Relaxed structures: amorphous Ge50Si10Se40

A learned potential made each cell by melting and quenching, and DFT then relaxed it at 0 K.

A cell of the glass, with its volume free (50 Ge, 40 Se and 10 Si atoms), relaxed in r2SCAN+rVV10:
100
Lattice="13.6912 0 0 0 13.6912 0 0 0 13.6912" pbc="T T T"
Se 12.447 9.863 0.209
Ge 4.575 10.191 0.184
Ge 0.498 7.946 0.363
Se 11.922 1.85 0.561
Si 1.875 12.798 0.94
Se 9.627 12.423 0.993
Ge 10.822 5.205 1.337
Se 8.988 6.924 1.639
Se 6.554 9.541 1.562
Se 7.567 2.932 1.946
Ge 13.038 6.252 1.934
Ge 3.093 11.03 1.973
Ge 5.809 7.172 2.243
Ge 10.963 10.639 2.186
Se 1.458 0.814 2.344
Ge 1.705 9.052 2.365
Se 6.157 13.345 2.597
Ge 0.891 4.304 2.766
Ge 9.79 3.467 3.058
Se 3.367 7.311 3.163
Ge 10.022 8.508 3.208
Si 6.266 1.811 3.414
Se 4.25 2.926 3.468
Ge 12.708 11.908 3.673
Ge 4.354 12.216 3.758
Ge 12.22 7.573 3.852
Se 12.675 3.161 4.029
Ge 0.003 9.588 4.005
Ge 9.312 11.881 3.965
Se 9.915 0.573 4.143
Ge 6.957 6.957 4.516
Ge 1.113 13.384 4.527
Se 8.668 5.102 4.761
Se 5.261 10.305 4.903
Ge 1.079 5.188 5.146
Ge 8.477 8.802 5.174
Ge 7.438 11.041 5.404
Si 0.094 1.748 5.499
Ge 3.063 6.685 5.549
Se 3.398 13.468 5.493
Se 6.95 1.886 5.598
Ge 5.073 3.335 5.669
Se 11.172 11.41 5.778
Ge 12.608 6.222 5.9
Ge 5.364 5.775 5.971
Si 10.721 13.632 6.15
Ge 0.616 9.598 6.348
Ge 10.238 5.649 6.553
Ge 1.456 3.331 6.748
Se 2.853 8.705 6.986
Se 12.26 1.233 7.185
Ge 9.501 7.88 7.177
Se 0.447 11.655 7.445
Si 13.117 7.896 7.522
Ge 3.69 2.763 7.619
Se 9.012 0.171 7.7
Ge 7.356 11.999 7.703
Se 9.643 4.11 8.329
Si 5.811 5.964 8.292
Se 11.29 8.854 8.438
Se 0.232 4.049 8.67
Se 5.66 8.231 8.709
Se 3.573 0.687 8.841
Ge 1.445 7.573 8.841
Ge 8.004 8.477 9.035
Ge 5.726 13.355 9.146
Ge 4.091 4.57 9.293
Si 7.79 5.066 9.275
Se 8.545 10.758 9.402
Ge 2.029 11.415 9.391
Ge 9.858 1.129 9.934
Ge 1.84 5.368 9.867
Se 11.861 11.428 10.192
Ge 7.412 0.932 10.494
Se 5.075 11.503 10.517
Se 13.521 0.995 10.743
Si 8.323 6.854 10.735
Se 1.486 9.16 10.658
Ge 7.073 3.337 10.762
Ge 0.235 12.271 11.07
Se 12.127 4.105 11.299
Ge 10.288 12.798 11.302
Se 4.816 3.745 11.444
Se 10.396 7.024 11.616
Ge 3.995 8.59 11.709
Ge 0.925 5.623 12.273
Se 6.726 7.433 12.33
Si 13.251 2.443 12.479
Si 10.445 4.92 12.64
Ge 8.41 11.617 12.585
Se 8.52 3.676 12.702
Ge 5.018 12.374 12.735
Se 7.023 0.145 12.793
Se 3.119 0.131 12.955
Se 1.493 3.378 13.2
Se 3.241 6.721 13.257
Ge 11.495 13.356 13.372
Ge 13.567 12.013 13.5
Ge 8.465 8.855 13.647
Ge 5.483 5.548 13.669

A cell of the glass, with its volume free (50 Ge, 40 Se and 10 Si atoms), relaxed in r2SCAN+rVV10:
100
Lattice="13.824 0 0 0 13.824 0 0 0 13.824" pbc="T T T"
Se 4.757 5.605 0.009
Se 3.072 2.17 0.157
Ge 6.942 2.171 0.494
Ge 9.803 11.52 0.595
Si 9.231 1.341 0.842
Ge 10.164 3.574 0.843
Se 13.697 10.002 0.879
Ge 4.874 3.457 1.114
Se 8.363 7.582 1.09
Ge 2.385 10.896 1.133
Ge 5.122 10.888 1.298
Se 5.301 13.406 1.273
Se 1.619 13.108 1.958
Ge 12.186 13.651 2.119
Se 0.414 3.245 2.172
Se 10.626 9.799 2.45
Se 9.675 0.038 2.605
Se 11.846 6.523 2.715
Se 1.803 7.208 2.764
Ge 12.72 11.229 2.807
Ge 10.526 4.54 3.008
Ge 2.28 9.54 3.207
Ge 4.176 3.97 3.401
Se 7.438 11.346 3.433
Ge 12.399 3.057 3.7
Ge 2.091 2.766 3.794
Se 5.469 7.674 3.795
Se 7.773 2.552 3.875
Ge 2.491 0.328 3.979
Ge 8.211 4.963 3.973
Ge 3.579 6.275 4.087
Si 9.181 10.085 4.217
Ge 12.257 0.717 4.423
Ge 0.42 10.291 4.563
Ge 4.229 9.525 4.676
Ge 5.604 2.556 4.861
Se 8.501 8.055 4.951
Ge 12.272 6.581 5.053
Ge 4.659 0.18 5.249
Ge 5.689 11.584 5.16
Ge 0.571 0.254 5.49
Ge 12.945 4.322 5.658
Se 10.436 11.234 5.811
Ge 13.527 8.456 5.932
Ge 1.44 3.669 6.068
Se 8.436 0.374 6.168
Si 10.175 7.008 6.177
Ge 10.782 0.951 6.421
Ge 2.803 5.709 6.391
Ge 0.766 11.897 6.377
Se 9.058 4.962 6.477
Ge 11.021 3.437 6.912
Se 3.746 8.921 6.905
Se 5.764 3.207 7.22
Si 8.68 12.22 7.21
Ge 1.472 1.546 7.28
Ge 1.698 7.74 7.321
Ge 11.857 9.638 7.324
Se 6.756 11.036 7.303
Ge 3.617 0.38 7.502
Se 2.827 11.92 7.603
Si 4.79 5.241 7.674
Se 6.339 6.937 7.717
Se 10.377 8.008 8.225
Ge 13.018 11.628 8.207
Si 11.469 13.517 8.457
Se 13.758 5.103 9.052
Ge 11.745 3.758 9.2
Se 9.591 12.398 9.278
Ge 0.862 1.095 9.607
Ge 1.823 8.651 9.735
Ge 4.463 1.166 9.806
Si 5.356 7.208 9.797
Ge 12.283 1.447 9.901
Se 4.139 5.276 9.878
Se 8.485 5.175 10.026
Ge 0.481 10.844 10.168
Se 4.166 9.116 10.285
Se 2.535 2.573 10.394
Si 10.558 4.894 10.951
Se 8.686 8.897 11.105
Si 13.552 5.927 11.191
Ge 7.319 6.992 11.178
Se 12.255 10.176 11.245
Ge 1.178 13.027 11.244
Se 11.507 6.906 11.442
Se 3.657 12.973 11.459
Se 1.439 7.312 11.694
Se 6.243 1.487 12.106
Ge 11.852 1.118 12.279
Se 9.553 0.351 12.605
Ge 11.564 3.516 12.709
Se 13.811 4.327 12.788
Se 6.099 10.151 13.072
Si 4.475 0.543 13.182
Ge 12.24 11.431 13.276
Se 8.156 4.135 13.376
Ge 8.432 9.543 13.429
Ge 13.622 13.55 13.385
Ge 7.014 6.273 13.525

A cell of the glass, with its volume free (50 Ge, 40 Se and 10 Si atoms), relaxed in r2SCAN+rVV10:
100
Lattice="13.6663 0 0 0 13.6663 0 0 0 13.6663" pbc="T T T"
Ge 4.237 3.604 0.087
Ge 5.183 5.892 0.065
Se 4.7 12.183 0.244
Ge 8.066 3.214 0.257
Se 1.626 6.373 0.349
Si 13.616 7.876 0.456
Si 5.282 9.985 0.619
Se 12.036 13.56 0.597
Ge 5.994 1.874 0.85
Se 0.123 10.155 0.932
Se 3.452 9.174 1.692
Si 2.827 3.369 2.117
Se 9.406 4.163 2.139
Se 12.206 7.263 2.224
Ge 13.108 1.017 2.4
Se 6.779 9.888 2.396
Ge 0.342 3.448 2.544
Ge 5.657 5.952 2.458
Ge 9.004 1.716 2.703
Si 12.617 9.517 2.743
Se 3.839 1.404 2.979
Ge 5.115 8.219 3.131
Se 10.786 10.814 3.074
Se 9.001 7.503 3.429
Se 0.977 12.856 3.409
Se 7.566 12.894 3.352
Ge 5.364 11.902 3.46
Si 3.738 4.997 3.59
Ge 7.771 5.441 3.705
Ge 13.649 5.836 3.948
Se 11.253 0.808 3.999
Se 2.321 6.756 4.036
Se 0.46 9.472 4.45
Ge 2.265 0.87 4.654
Se 7.642 2.362 4.868
Se 0.792 2.729 5.178
Ge 11.128 4.414 5.23
Ge 13.597 11.646 5.322
Ge 11.125 11.022 5.442
Ge 7.589 0.029 5.62
Se 4.419 4.111 5.609
Ge 4.938 8.335 5.579
Ge 8.734 7.912 5.747
Ge 12.121 2.175 5.823
Ge 12.815 7.202 5.978
Se 6.962 9.509 6.229
Se 5.432 12.575 6.329
Ge 9.037 3.726 6.385
Ge 7.664 5.793 6.545
Ge 10.942 8.815 6.596
Ge 9.772 12.779 6.558
Ge 5.201 6.127 6.728
Ge 3.189 13.539 6.714
Ge 2.99 9.351 6.854
Ge 1.791 11.537 6.935
Ge 1.123 7.805 7.367
Se 11.906 5.358 7.463
Ge 11.309 0.683 7.722
Se 2.395 1.44 8.253
Ge 9.519 2.279 8.344
Se 8.904 11.432 8.315
Se 7.351 1.18 8.452
Se 2.043 5.838 8.457
Se 7.99 6.615 9.018
Ge 13.487 9.121 8.994
Se 3.94 9.553 9.024
Ge 10.511 6.75 9.117
Ge 10.978 9.184 9.075
Ge 0.628 11.419 9.086
Ge 4.339 6.579 9.157
Ge 12.585 13.157 9.59
Se 13.434 3.038 9.722
Se 5.086 4.025 9.733
Si 7.957 12.994 9.67
Ge 2.777 11.46 10.358
Se 6.134 11.827 10.353
Ge 3.38 0.787 10.502
Ge 9.393 3.375 10.48
Ge 7.308 4.697 10.477
Ge 0.832 8.246 11.037
Si 13.38 1.199 11.057
Ge 10.743 5.33 11.072
Se 11.187 11.984 11.201
Ge 3.239 3.419 11.418
Ge 1.714 5.866 11.447
Ge 13.118 4.713 11.456
Si 9.337 13.3 11.59
Se 6.212 1.249 12.119
Ge 4.175 7.596 12.055
Se 1.526 0.445 12.179
Se 12.39 8.067 12.247
Se 2.286 9.854 12.169
Ge 9.609 1.892 12.384
Se 6.205 9.02 12.485
Si 6.396 12.697 12.46
Se 9.493 6.643 12.705
Si 11.935 1.696 12.834
Ge 7.453 5.352 12.817
Se 8.414 12.074 13.319
Se 12.829 3.655 13.65

A cell of the glass, with its volume free (50 Ge, 40 Se and 10 Si atoms), relaxed in r2SCAN+rVV10:
100
Lattice="13.5828 0 0 0 13.5828 0 0 0 13.5828" pbc="T T T"
Ge 11.624 10.074 0.01
Ge 6.24 1.778 0.126
Ge 1.756 9.36 0.12
Ge 2.743 3.073 0.353
Se 3.632 5.429 0.362
Si 7.622 9.302 0.643
Ge 0.273 3.275 0.742
Se 6.79 11.512 0.885
Ge 6.02 5.803 1.03
Se 11.208 12.312 0.955
Se 1.112 0.035 1.242
Si 4.508 11.813 1.181
Se 10.795 6.642 1.422
Ge 8.129 1.068 1.573
Se 0.799 7.74 1.653
Ge 4.452 2.096 1.79
Si 12.203 8.436 1.752
Se 3.354 10.049 2.041
Se 11.612 2.404 2.056
Ge 8.511 7.777 2.438
Ge 9.497 12.81 2.597
Ge 1.12 11.424 2.656
Si 4.313 13.53 2.816
Se 0.444 4.706 2.888
Ge 11.451 4.719 3.281
Si 0.803 0.684 3.406
Se 8.424 2.645 3.366
Ge 6.767 5.324 3.361
Ge 4.826 3.699 3.592
Ge 10.854 0.943 3.846
Si 9.749 9.295 3.924
Se 12.036 9.292 3.873
Se 6.165 13.367 4.138
Se 2.559 12.946 4.303
Ge 0.919 2.886 4.428
Se 8.974 11.387 4.403
Se 12.762 13.065 4.446
Se 3.036 7.264 4.572
Ge 6.366 2.163 4.707
Ge 5.359 6.866 4.728
Se 6.565 8.955 4.702
Ge 3.061 3.665 5.339
Si 8.584 8.341 5.712
Se 9.069 6.071 5.823
Se 10.742 2.223 5.91
Se 13.386 6.705 6.042
Si 12.946 2.655 6.312
Se 1.385 10.066 6.43
Se 3.585 1.686 6.566
Ge 2.72 5.893 6.603
Se 4.879 11.603 6.831
Se 7.11 2.819 6.858
Se 5.412 6.083 7.105
Ge 12.535 4.874 7.353
Se 0.48 1.142 7.666
Ge 0.107 8.504 7.738
Se 11.51 11.969 7.711
Se 7.994 13.283 7.666
Ge 3.364 9.995 7.754
Ge 10.35 5.963 7.89
Ge 8.555 9.195 7.924
Ge 4.969 2.926 8.199
Ge 4.561 7.914 8.464
Ge 9.26 11.482 8.561
Si 6.022 12.552 8.595
Si 12.34 0.233 8.904
Ge 10.347 8.116 9.122
Se 9.023 4.54 9.287
Se 0.491 4.825 9.314
Se 10.797 1.809 9.36
Ge 6.619 8.811 9.382
Ge 12.219 9.731 9.426
Ge 1.109 7.231 9.629
Se 5.025 0.728 9.697
Se 2.395 10.84 9.772
Ge 6.375 11.032 10.416
Ge 3.368 6.992 10.469
Ge 6.419 4.579 10.633
Ge 8.774 11.39 11.02
Se 13.307 13.466 10.972
Ge 6.986 7.019 11.062
Ge 12.578 4.249 11.257
Ge 10.257 5.199 11.277
Ge 9.376 7.496 11.291
Se 13.079 7.891 11.331
Ge 4.161 10.609 11.399
Se 8.661 0.186 11.46
Ge 11.947 1.806 11.538
Se 2.821 2.809 11.531
Ge 4.107 4.856 11.518
Ge 13.547 10.349 11.873
Ge 6.152 13.482 11.938
Ge 3.732 8.449 12.448
Ge 9.43 9.57 12.644
Se 3.481 12.471 12.8
Ge 6.954 4.063 13.02
Se 0.035 5.327 13.066
Se 9.412 3.884 13.16
Ge 6.027 7.84 13.212
Ge 10.083 1.244 13.361

A cell of the glass, with its volume free (50 Ge, 40 Se and 10 Si atoms), relaxed in r2SCAN+rVV10:
100
Lattice="13.7996 0 0 0 13.7996 0 0 0 13.7996" pbc="T T T"
Se 1.425 9.916 0.134
Ge 4.458 3.58 0.207
Ge 8.978 1.259 0.348
Ge 5.418 9.686 0.262
Ge 3.495 6.018 0.484
Ge 2.049 2.707 0.721
Ge 10.821 11.266 0.717
Ge 5.589 12.103 0.723
Ge 1.117 6.566 0.86
Se 8.4 5.967 1.116
Ge 1.805 12.909 1.112
Ge 0.186 4.329 1.178
Ge 9.289 8.183 1.203
Ge 11.689 8.957 1.156
Ge 4.709 7.791 1.785
Ge 11.114 0.792 2.017
Se 2.237 1.178 2.698
Ge 6.645 6.495 2.659
Se 9.942 12.422 2.706
Ge 4.806 1.106 2.862
Ge 1.077 7.696 3.023
Ge 3.104 11.395 2.994
Se 13.714 11.368 3.038
Se 5.446 12.36 3.092
Se 12.917 4.353 3.348
Ge 12.879 9.137 3.297
Se 9.034 9.156 3.414
Se 5.909 4.357 3.501
Ge 3.214 8.825 3.475
Se 8.534 1.794 4.018
Si 0.709 5.7 4.27
Se 12.179 0.74 4.501
Ge 7.937 7.395 4.481
Ge 11.862 12.113 4.479
Si 7.745 3.776 4.718
Se 2.719 4.668 4.705
Se 9.384 5.363 4.73
Se 5.027 1.286 5.374
Se 2.757 12.014 5.447
Ge 12 9.288 5.643
Ge 10.009 0.672 5.845
Ge 3.443 8.366 5.912
Se 1.229 1.423 6.258
Se 11.699 6.985 6.32
Se 6.475 10.627 6.265
Si 3.274 0.349 6.384
Si 0.077 6.383 6.352
Si 1.975 3.556 6.562
Si 4.166 10.537 6.63
Ge 7.294 8.251 6.664
Se 0.284 10.183 6.668
Se 10.147 10.297 6.716
Se 10.93 2.769 7.032
Se 7.297 3.492 7.038
Ge 5.201 7.093 7.125
Si 1.367 8.185 7.088
Ge 9.483 4.895 7.535
Se 0.278 4.587 7.715
Ge 5.392 4.772 8.007
Ge 9.364 8.349 8.009
Se 7.239 13.681 7.989
Se 3.58 3.298 8.138
Se 3.339 13.684 8.616
Ge 4.082 11.439 8.833
Ge 6.623 11.479 8.854
Ge 12.689 11.042 9.017
Se 4.924 8.244 9.221
Si 10.967 2.09 9.274
Ge 1.477 8.303 9.493
Se 12.803 8.533 9.469
Ge 8.479 9.958 9.65
Se 13.121 2.389 9.999
Si 7.858 0.554 10.085
Se 9.831 3.892 10.217
Ge 10.166 13.789 10.217
Ge 2.442 10.423 10.408
Ge 5.878 4.519 10.455
Ge 10.387 11.241 10.642
Se 1.993 6.297 10.666
Se 0.575 11.821 10.693
Ge 7.699 2.882 10.813
Ge 5.919 6.911 11.025
Ge 8.047 8.184 11.346
Se 6.299 13.277 11.336
Se 3.994 3.5 11.542
Se 10.167 7.063 11.729
Ge 11.763 8.993 11.68
Ge 3.672 7.151 12.159
Si 12.746 2.225 12.276
Ge 10.82 0.75 12.492
Ge 3.37 9.544 12.528
Se 1.054 1.393 12.74
Ge 9.086 11.314 12.839
Se 7.761 3.114 13.184
Ge 13.527 8.17 13.34
Se 12.189 4.135 13.407
Ge 7.784 9.337 13.416
Ge 7.583 13.125 13.421
Se 3.791 13.211 13.45
Se 12.313 12.983 13.755

A cell of the glass, with its volume free (50 Ge, 40 Se and 10 Si atoms), relaxed in r2SCAN+rVV10:
100
Lattice="13.7298 0 0 0 13.7298 0 0 0 13.7298" pbc="T T T"
Se 0.369 9.508 0.498
Ge 8.982 1.637 0.576
Se 5.884 12.997 0.567
Ge 8.669 7.557 0.661
Ge 6.509 1.544 0.911
Ge 11.755 4.984 0.93
Ge 7.777 5.337 1.184
Se 3.926 9.457 1.297
Se 10.923 7.854 1.365
Ge 5.311 5.723 1.499
Se 2.146 13.675 1.525
Se 2.02 6.195 1.749
Si 1.936 8.468 1.739
Se 7.343 9.251 1.711
Ge 2.727 2.261 1.995
Si 5.442 8.048 2.253
Ge 9.996 1.192 2.809
Ge 5.06 2.162 2.797
Se 12.277 0.56 3.079
Se 8.584 13.009 3.086
Ge 11.846 4.211 3.371
Se 11.502 10.588 3.428
Se 7.95 4.852 3.607
Ge 5.412 4.452 3.665
Ge 10.645 8.18 3.744
Se 1.269 8.849 4.009
Ge 1.688 2.73 4.191
Ge 9.735 3.224 4.236
Se 4.937 0.325 4.313
Se 5.188 7.993 4.545
Si 9.692 11.689 4.539
Ge 13.029 2.304 4.58
Ge 11.971 6.297 4.676
Ge 8.348 8.102 4.73
Se 0.963 12.496 5.128
Ge 0.548 6.815 5.225
Se 7.996 10.48 5.334
Ge 2.056 4.851 5.426
Ge 3.38 9.356 5.497
Ge 12.693 11.27 5.465
Ge 3.345 1.47 5.645
Ge 4.529 5.505 5.855
Se 10.882 12.751 6.182
Se 7.594 0.49 6.626
Ge 9.988 3.406 6.724
Ge 10.919 5.726 6.855
Se 4.547 3.174 7.031
Ge 9.241 7.57 7.042
Ge 13.041 1.874 7.09
Ge 12.749 9.733 7.345
Ge 3.137 7.502 7.401
Ge 0.56 13.436 7.365
Ge 0.627 4.007 7.478
Se 7.842 4.22 7.527
Si 6.663 2.325 7.638
Ge 0.518 7.764 7.572
Ge 2.899 0.305 7.797
Se 4.456 12.24 7.844
Se 6.914 7.724 7.881
Ge 10.51 9.269 8.248
Ge 10.83 1.586 8.385
Ge 12.868 5.851 8.357
Si 6.461 13.236 8.374
Ge 13.162 11.689 8.787
Se 3.868 8.937 9.27
Se 7.19 11.388 9.449
Ge 9.561 11.167 9.53
Ge 3.107 6.056 9.57
Se 6.28 1.377 9.685
Se 1.773 3.812 9.655
Ge 11.224 12.992 9.673
Si 1.612 8.85 9.855
Ge 2.816 1.614 9.99
Si 6.675 6.937 10.002
Se 5.267 5.136 10.084
Se 1.331 11.132 10.182
Se 11.226 3.047 10.416
Se 11.76 8.67 10.37
Ge 11.811 5.839 10.65
Se 0.709 0.584 10.654
Se 8.7 6.15 10.744
Si 10.005 9.779 11.458
Ge 13.018 2.201 11.75
Ge 2.195 7.242 11.663
Se 6.281 8.503 11.659
Si 8.502 8.05 12.049
Ge 10.87 13.031 12.118
Se 8.766 0.404 12.284
Se 0.035 6.138 12.261
Ge 3.7 1.771 12.364
Se 3.356 11.544 12.514
Se 5.813 2.854 12.757
Ge 0.894 11.632 12.851
Se 10.658 10.925 13.312
Ge 0.023 3.907 13.359
Se 12.235 0.686 13.464
Ge 3.522 5.708 13.492
Ge 2.428 3.479 13.6
Si 3.757 13.422 13.647
Se 9.397 3.99 13.693
